Relaxed structures from a DFT study of interstitial Mo at the 90° Shockley partial in Si (Fd-3m)

They can include metastable forms and reference structures, such as a clean host or a free molecule. Learned potentials proposed many of the starting structures, and made any amorphous part.

The defect in the dipole's cell (MoSi576, charge +2, net moment 1.2 μB), relaxed in r2SCAN:
577
Lattice="18.8602 -18.9094 0.0129 21.0645 18.9094 -0.0214 0 0 15.3992" pbc="T T T"
Si 19.637 -16.149 0.019
Si 21.828 -15.349 0.02
Si 15.068 -12.994 0.014
Si 21.734 -12.99 0.014
Si 17.29 -12.201 0.016
Si 23.921 -12.164 0.012
Si 10.547 -9.859 0.015
Si 17.26 -9.836 0.012
Si 23.896 -9.821 0.008
Si 19.486 -9.053 0.01
Si 19.519 -6.692 0.011
Si 26.127 -6.705 -0.001
Si 28.34 -5.952 0.019
Si 8.261 -5.883 0.01
Si 15.071 -5.897 0.005
Si 21.748 -5.905 0.007
Si 28.395 -3.614 0.024
Si 15.171 -3.531 0.005
Si 21.851 -3.546 0.006
Si 3.681 -2.757 0.02
Si 17.446 -2.758 0.005
Si 17.745 -0.407 0.014
Si 1.08 0.397 0.03
Si 19.985 0.399 -0.004
Mo 29.16 1.018 0.028
Si 20.261 2.75 0.007
Si 26.969 2.741 -0.005
Si 34.023 2.704 0.013
Si 7.338 2.788 0.003
Si 13.744 2.892 0.017
Si 22.51 3.549 0.006
Si 15.954 3.602 0.007
Si 36.23 3.553 0
Si 16.015 5.937 0.009
Si 22.614 5.908 0.004
Si 29.35 5.883 0.011
Si 31.616 6.646 0.001
Si 18.225 6.71 0.003
Si 24.857 6.683 0.009
Si 11.641 9.06 -0.01
Si 18.248 9.058 0.005
Si 24.892 9.05 0.003
Si 13.849 9.82 0.022
Si 20.455 9.85 -0.001
Si 27.127 9.83 0.012
Si 20.422 12.207 -0.004
Si 27.105 12.207 0
Si 16.019 12.942 -0.009
Si 22.632 12.996 -0.005
Si 22.535 15.356 -0.006
Si 18.102 16.132 -0.007
Si 30.606 -2.907 0.137
Si 3.345 -0.398 0.081
Si 7.629 0.426 0.074
Si 29.327 3.498 0.096
Si 13.827 12.153 0.052
Si 13.351 0.61 0.264
Si 31.109 -0.685 0.678
Si 11.137 0.613 1.256
Si 33.315 -0.579 1.695
Si 11.722 -3.425 1.807
Si 10.577 2.864 1.761
Si 16.32 -16.144 1.943
Si 18.523 -15.345 1.945
Si 18.418 -12.987 1.939
Si 25.021 -12.96 1.923
Si 13.906 -12.244 1.939
Si 20.627 -12.2 1.937
Si 13.897 -9.854 1.93
Si 20.594 -9.842 1.933
Si 27.185 -9.821 1.907
Si 16.136 -9.058 1.939
Si 29.404 -9.099 1.927
Si 9.432 -9.039 1.944
Si 22.803 -9.047 1.934
Si 29.4 -6.779 1.936
Si 16.17 -6.683 1.941
Si 22.831 -6.696 1.932
Si 9.437 -6.634 1.93
Si 18.417 -5.906 1.937
Si 25.046 -5.921 1.924
Si 11.689 -5.824 1.87
Si 25.134 -3.571 1.926
Si 4.834 -3.534 1.949
Si 18.524 -3.542 1.94
Si 33.74 -2.876 1.931
Si 20.777 -2.751 1.931
Si 27.352 -2.821 1.937
Si 14.06 -2.702 1.909
Si 27.592 -0.477 1.907
Si 21.054 -0.399 1.915
Si 23.328 0.402 1.876
Si 37.71 0.406 1.916
Si 4.073 2.76 1.935
Si 16.968 2.753 1.936
Si 23.615 2.752 1.925
Si 32.781 3.409 1.924
Si 19.193 3.546 1.933
Si 6.227 3.606 1.906
Si 12.712 3.727 1.922
Si 32.733 5.816 1.923
Si 19.296 5.902 1.929
Si 25.978 5.887 1.932
Si 12.733 6.034 1.931
Si 14.949 6.734 1.933
Si 21.519 6.7 1.929
Si 8.341 6.765 1.863
Si 28.268 9.037 1.936
Si 14.954 9.062 1.943
Si 21.555 9.06 1.927
Si 17.152 9.846 1.929
Si 23.779 9.848 1.926
Si 17.117 12.191 1.927
Si 23.756 12.214 1.924
Si 19.311 12.988 1.923
Si 25.98 13.009 1.926
Si 19.21 15.34 1.916
Si 21.398 16.144 1.916
Si 21.081 18.503 1.927
Si 31.596 -6.02 2.016
Si 7.059 -2.707 1.957
Si 14.532 -0.374 2.01
Si 4.476 0.413 2.002
Si 16.751 0.398 1.962
Si 30.478 2.634 2.004
Si 25.9 3.516 1.952
Si 28.24 6.635 1.969
Si 31.579 -3.696 2.088
Si 6.789 -0.341 2.108
Si 29.831 0.304 2.368
Si 11.236 -0.343 3.465
Si 34.268 0.351 3.695
Si 9.467 3.68 3.696
Si 26.088 -9.072 3.839
Si 12.778 -9.03 3.847
Si 12.794 -6.63 3.825
Si 24.083 -2.761 3.848
Si 10.662 -2.65 3.755
Si 24.32 -0.406 3.821
Si 36.574 -0.414 3.787
Si 26.544 0.378 3.802
Si 33.998 2.712 3.839
Si 13.685 2.781 3.828
Si 22.517 3.546 3.85
Si 36.219 3.539 3.841
Si 22.625 5.91 3.849
Si 9.447 6.005 3.765
Si 18.238 9.038 3.85
Si 24.908 9.07 3.849
Si 20.414 12.196 3.848
Si 27.148 12.256 3.846
Si 22.622 12.987 3.846
Si 22.519 15.344 3.841
Si 18.109 16.148 3.838
Si 19.642 -16.145 3.871
Si 21.831 -15.344 3.871
Si 15.066 -13.005 3.861
Si 21.73 -12.992 3.863
Si 17.289 -12.21 3.863
Si 23.924 -12.196 3.858
Si 10.549 -9.869 3.863
Si 23.887 -9.852 3.856
Si 17.262 -9.845 3.86
Si 19.488 -9.06 3.859
Si 19.522 -6.698 3.858
Si 26.09 -6.744 3.851
Si 28.305 -6.039 3.854
Si 15.056 -5.87 3.864
Si 21.747 -5.905 3.856
Si 8.324 -5.802 3.864
Si 28.322 -3.73 3.865
Si 34.815 -3.604 3.877
Si 15.131 -3.493 3.87
Si 21.855 -3.548 3.853
Si 8.312 -3.387 3.855
Si 3.657 -2.766 3.864
Si 17.426 -2.744 3.867
Si 3.332 -0.405 3.873
Si 17.729 -0.395 3.922
Si 1.1 0.405 3.85
Si 13.434 0.423 3.904
Si 20 0.397 3.873
Si 26.999 2.702 3.881
Si 20.27 2.75 3.856
Si 7.292 2.891 3.858
Si 29.342 3.389 3.946
Si 15.902 3.549 3.856
Si 29.368 5.802 3.898
Si 15.993 5.9 3.857
Si 31.612 6.636 3.853
Si 18.207 6.686 3.852
Si 24.868 6.696 3.853
Si 11.641 6.769 3.852
Si 11.637 9.089 3.859
Si 13.857 9.809 3.874
Si 20.445 9.839 3.851
Si 27.149 9.863 3.854
Si 13.844 12.132 3.904
Si 16.019 12.96 3.858
Si 30.456 -2.867 4.007
Si 7.7 0.601 4.125
Si 29.879 -0.63 4.581
Si 9.905 0.603 5.124
Si 27.685 -0.615 5.575
Si 10.444 2.848 5.629
Si 11.713 -3.435 5.74
Si 33.432 -0.43 5.715
Si 37.696 0.399 5.712
Si 8.354 6.745 5.715
Si 21.099 18.511 5.747
Si 16.3 -16.152 5.792
Si 18.509 -15.355 5.796
Si 18.41 -12.995 5.792
Si 25.019 -12.946 5.798
Si 13.941 -12.203 5.785
Si 20.62 -12.209 5.79
Si 20.585 -9.851 5.787
Si 13.915 -9.828 5.771
Si 27.191 -9.831 5.761
Si 22.793 -9.062 5.781
Si 29.397 -9.066 5.793
Si 9.431 -9.046 5.788
Si 16.15 -9.047 5.783
Si 16.182 -6.679 5.779
Si 22.815 -6.715 5.783
Si 29.394 -6.743 5.801
Si 9.436 -6.645 5.785
Si 31.601 -6.005 5.83
Si 18.427 -5.905 5.782
Si 25.025 -5.947 5.777
Si 11.684 -5.831 5.764
Si 25.085 -3.611 5.782
Si 4.818 -3.549 5.781
Si 18.537 -3.546 5.78
Si 27.292 -2.901 5.775
Si 20.787 -2.751 5.78
Si 33.705 -2.794 5.781
Si 7.029 -2.708 5.772
Si 14.023 -2.697 5.819
Si 21.075 -0.401 5.788
Si 4.313 0.407 5.827
Si 16.599 0.403 5.849
Si 23.314 0.405 5.768
Si 16.955 2.747 5.785
Si 4.073 2.772 5.786
Si 23.604 2.755 5.777
Si 19.188 3.538 5.778
Si 25.878 3.53 5.782
Si 32.859 3.514 5.788
Si 6.234 3.627 5.802
Si 12.657 3.581 5.755
Si 12.7 5.927 5.764
Si 19.294 5.899 5.778
Si 25.974 5.896 5.778
Si 32.785 5.886 5.776
Si 14.916 6.687 5.781
Si 21.52 6.691 5.775
Si 28.233 6.656 5.793
Si 14.939 9.025 5.792
Si 28.262 9.046 5.778
Si 21.555 9.053 5.774
Si 17.144 9.816 5.774
Si 23.778 9.84 5.774
Si 17.122 12.16 5.769
Si 23.75 12.205 5.77
Si 19.307 12.988 5.77
Si 25.973 12.995 5.769
Si 19.216 15.346 5.764
Si 21.405 16.148 5.767
Si 31.578 -3.681 5.875
Si 6.523 -0.375 5.887
Si 14.274 -0.336 5.949
Si 30.639 2.676 5.876
Si 31.257 0.376 6.153
Si 9.812 -0.376 7.311
Si 10.411 -2.683 7.597
Si 24.446 -0.408 7.646
Si 26.753 0.341 7.575
Si 34.514 0.372 7.617
Si 9.464 3.673 7.588
Si 9.438 5.996 7.643
Si 19.632 -16.149 7.725
Si 21.825 -15.35 7.724
Si 15.068 -12.994 7.716
Si 21.733 -12.991 7.716
Si 17.29 -12.201 7.718
Si 23.92 -12.163 7.714
Si 10.55 -9.861 7.715
Si 17.26 -9.835 7.714
Si 23.896 -9.82 7.71
Si 12.786 -9.05 7.698
Si 19.486 -9.052 7.712
Si 26.104 -9.041 7.686
Si 12.817 -6.665 7.676
Si 19.52 -6.69 7.713
Si 26.126 -6.7 7.702
Si 8.261 -5.884 7.709
Si 15.073 -5.896 7.707
Si 21.747 -5.902 7.709
Si 28.338 -5.935 7.724
Si 28.383 -3.59 7.733
Si 34.813 -3.636 7.678
Si 8.186 -3.511 7.699
Si 15.174 -3.529 7.706
Si 21.856 -3.541 7.712
Si 3.68 -2.757 7.721
Si 17.45 -2.756 7.707
Si 24.089 -2.752 7.705
Si 17.756 -0.407 7.717
Si 36.721 -0.41 7.669
Si 1.071 0.396 7.738
Si 20 0.396 7.702
Si 20.264 2.748 7.705
Si 27.021 2.7 7.671
Si 34.013 2.707 7.717
Si 7.338 2.789 7.703
Si 13.744 2.892 7.716
Si 29.327 3.442 7.728
Si 22.511 3.544 7.702
Si 15.954 3.601 7.706
Si 36.222 3.551 7.707
Si 29.361 5.836 7.71
Si 16.016 5.937 7.707
Si 22.618 5.904 7.702
Si 31.608 6.648 7.697
Si 11.643 6.74 7.684
Si 18.224 6.711 7.702
Si 24.86 6.682 7.704
Si 24.893 9.049 7.701
Si 11.639 9.064 7.692
Si 18.247 9.059 7.704
Si 13.851 9.811 7.714
Si 27.129 9.827 7.705
Si 20.455 9.851 7.698
Si 13.833 12.141 7.736
Si 20.421 12.208 7.697
Si 27.105 12.204 7.697
Si 16.023 12.938 7.685
Si 22.631 12.997 7.697
Si 22.534 15.357 7.695
Si 18.108 16.135 7.686
Si 30.598 -2.869 7.833
Si 3.339 -0.398 7.786
Si 7.628 0.426 7.774
Si 13.353 0.609 7.963
Si 31.154 -0.627 8.302
Si 11.137 0.613 8.954
Si 33.327 -0.614 9.369
Si 11.722 -3.425 9.506
Si 10.578 2.863 9.46
Si 18.415 -12.989 9.642
Si 25.021 -12.96 9.624
Si 13.894 -12.253 9.639
Si 20.625 -12.199 9.639
Si 13.892 -9.86 9.63
Si 20.595 -9.841 9.635
Si 27.184 -9.821 9.608
Si 16.132 -9.062 9.64
Si 29.4 -9.092 9.629
Si 9.431 -9.04 9.641
Si 22.804 -9.042 9.635
Si 29.395 -6.769 9.639
Si 16.169 -6.685 9.643
Si 22.836 -6.689 9.634
Si 9.437 -6.636 9.63
Si 18.417 -5.906 9.639
Si 25.052 -5.907 9.627
Si 11.689 -5.824 9.569
Si 25.147 -3.553 9.631
Si 4.833 -3.535 9.648
Si 18.527 -3.541 9.644
Si 33.757 -2.901 9.62
Si 14.06 -2.702 9.609
Si 20.781 -2.75 9.637
Si 21.072 -0.398 9.628
Si 27.604 -0.418 9.615
Si 23.352 0.393 9.588
Si 37.685 0.401 9.631
Si 23.619 2.745 9.618
Si 4.073 2.76 9.636
Si 16.968 2.754 9.636
Si 32.728 3.393 9.63
Si 19.193 3.546 9.631
Si 25.902 3.503 9.608
Si 6.227 3.606 9.607
Si 12.712 3.727 9.62
Si 32.718 5.806 9.619
Si 19.297 5.903 9.628
Si 25.984 5.877 9.62
Si 12.733 6.034 9.63
Si 28.243 6.64 9.643
Si 14.95 6.734 9.631
Si 21.52 6.699 9.625
Si 8.341 6.765 9.563
Si 28.265 9.037 9.63
Si 14.954 9.061 9.639
Si 21.555 9.059 9.625
Si 17.152 9.847 9.628
Si 23.781 9.846 9.625
Si 17.116 12.192 9.627
Si 23.756 12.212 9.624
Si 19.309 12.99 9.623
Si 25.98 13.007 9.623
Si 19.207 15.342 9.616
Si 21.394 16.145 9.619
Si 21.065 18.503 9.637
Si 16.306 -16.147 9.651
Si 18.513 -15.347 9.651
Si 31.602 -6.048 9.697
Si 31.6 -3.735 9.736
Si 27.363 -2.777 9.661
Si 7.058 -2.708 9.656
Si 14.534 -0.374 9.71
Si 4.475 0.412 9.704
Si 16.753 0.399 9.661
Si 30.383 2.662 9.709
Si 6.788 -0.342 9.809
Si 29.815 0.356 9.896
Si 11.237 -0.343 11.162
Si 34.196 0.325 11.41
Si 9.469 3.679 11.395
Si 26.09 -9.067 11.54
Si 12.774 -9.032 11.547
Si 12.793 -6.632 11.525
Si 10.661 -2.65 11.454
Si 24.362 -0.398 11.547
Si 36.532 -0.42 11.505
Si 33.951 2.691 11.542
Si 13.686 2.781 11.527
Si 22.518 3.545 11.54
Si 36.186 3.525 11.547
Si 22.625 5.909 11.546
Si 9.448 6.003 11.464
Si 24.87 6.685 11.544
Si 24.909 9.062 11.547
Si 27.148 9.864 11.548
Si 20.413 12.196 11.548
Si 27.147 12.255 11.544
Si 22.621 12.985 11.546
Si 22.516 15.343 11.542
Si 18.104 16.147 11.541
Si 19.643 -16.145 11.571
Si 21.832 -15.343 11.571
Si 15.053 -13.017 11.56
Si 21.731 -12.99 11.563
Si 17.279 -12.217 11.564
Si 23.925 -12.193 11.558
Si 10.547 -9.87 11.562
Si 17.259 -9.85 11.56
Si 23.89 -9.848 11.556
Si 19.486 -9.06 11.559
Si 19.525 -6.698 11.559
Si 26.096 -6.736 11.552
Si 28.304 -6.016 11.562
Si 15.054 -5.871 11.564
Si 21.752 -5.901 11.558
Si 8.324 -5.803 11.563
Si 28.332 -3.699 11.58
Si 34.813 -3.609 11.579
Si 15.129 -3.494 11.57
Si 21.867 -3.544 11.557
Si 8.312 -3.388 11.554
Si 3.655 -2.768 11.565
Si 17.423 -2.744 11.566
Si 24.098 -2.749 11.557
Si 3.329 -0.407 11.573
Si 17.727 -0.394 11.623
Si 1.095 0.404 11.553
Si 13.434 0.424 11.601
Si 19.997 0.397 11.572
Si 26.6 0.381 11.574
Si 20.271 2.75 11.554
Si 26.976 2.715 11.561
Si 7.294 2.89 11.557
Si 29.287 3.446 11.643
Si 15.903 3.551 11.556
Si 29.35 5.838 11.593
Si 15.993 5.903 11.558
Si 31.603 6.634 11.551
Si 18.207 6.688 11.551
Si 11.641 6.768 11.55
Si 18.237 9.04 11.55
Si 11.637 9.087 11.556
Si 13.858 9.805 11.572
Si 20.445 9.839 11.55
Si 13.844 12.125 11.599
Si 16.018 12.955 11.562
Si 30.507 -2.934 11.657
Si 7.702 0.6 11.823
Si 30.031 -0.67 12.006
Si 9.907 0.603 12.824
Si 27.974 -0.489 13.3
Si 10.445 2.848 13.328
Si 11.712 -3.435 13.439
Si 37.68 0.394 13.414
Si 8.355 6.744 13.414
Si 21.09 18.509 13.448
Si 16.297 -16.155 13.485
Si 18.507 -15.355 13.492
Si 18.411 -12.994 13.49
Si 25.02 -12.947 13.496
Si 13.919 -12.23 13.484
Si 20.622 -12.203 13.489
Si 13.902 -9.846 13.47
Si 20.592 -9.843 13.486
Si 27.192 -9.833 13.459
Si 16.141 -9.058 13.482
Si 29.399 -9.071 13.49
Si 9.429 -9.046 13.486
Si 22.803 -9.047 13.48
Si 29.396 -6.75 13.496
Si 16.176 -6.688 13.478
Si 22.837 -6.693 13.482
Si 9.435 -6.644 13.485
Si 31.605 -6.02 13.531
Si 18.422 -5.911 13.48
Si 25.053 -5.91 13.476
Si 11.682 -5.832 13.463
Si 4.819 -3.551 13.48
Si 18.532 -3.55 13.479
Si 25.154 -3.561 13.479
Si 20.783 -2.754 13.477
Si 27.367 -2.781 13.5
Si 33.702 -2.796 13.489
Si 7.029 -2.709 13.471
Si 14.02 -2.696 13.518
Si 21.065 -0.404 13.489
Si 33.361 -0.436 13.477
Si 4.317 0.406 13.523
Si 16.593 0.405 13.546
Si 23.303 0.41 13.455
Si 16.955 2.748 13.484
Si 4.076 2.771 13.484
Si 23.593 2.759 13.477
Si 19.189 3.539 13.476
Si 25.864 3.525 13.464
Si 32.799 3.453 13.512
Si 6.236 3.627 13.501
Si 12.658 3.581 13.454
Si 32.752 5.846 13.474
Si 12.702 5.926 13.462
Si 19.294 5.9 13.477
Si 25.964 5.895 13.483
Si 14.915 6.691 13.483
Si 21.52 6.691 13.472
Si 28.214 6.673 13.485
Si 14.937 9.03 13.497
Si 21.555 9.052 13.473
Si 28.256 9.059 13.481
Si 17.143 9.817 13.476
Si 23.78 9.836 13.472
Si 17.119 12.16 13.474
Si 23.751 12.202 13.468
Si 19.305 12.987 13.471
Si 25.973 12.994 13.469
Si 19.211 15.345 13.467
Si 21.401 16.146 13.468
Si 31.588 -3.7 13.567
Si 6.526 -0.375 13.584
Si 14.269 -0.335 13.648
Si 30.518 2.642 13.553
Si 31.088 0.308 13.806
Si 9.814 -0.375 15.01
Si 10.411 -2.683 15.297
Si 24.413 -0.424 15.332
Si 26.7 0.376 15.325
Si 34.499 0.374 15.331
Si 9.465 3.672 15.287
Si 9.439 5.995 15.341
Si 12.785 -9.053 15.397
Si 26.104 -9.044 15.383
Si 12.814 -6.667 15.374
Si 34.802 -3.629 15.391
Si 8.186 -3.51 15.398
Si 24.091 -2.77 15.395
Si 36.711 -0.415 15.374
Si 11.645 6.738 15.382
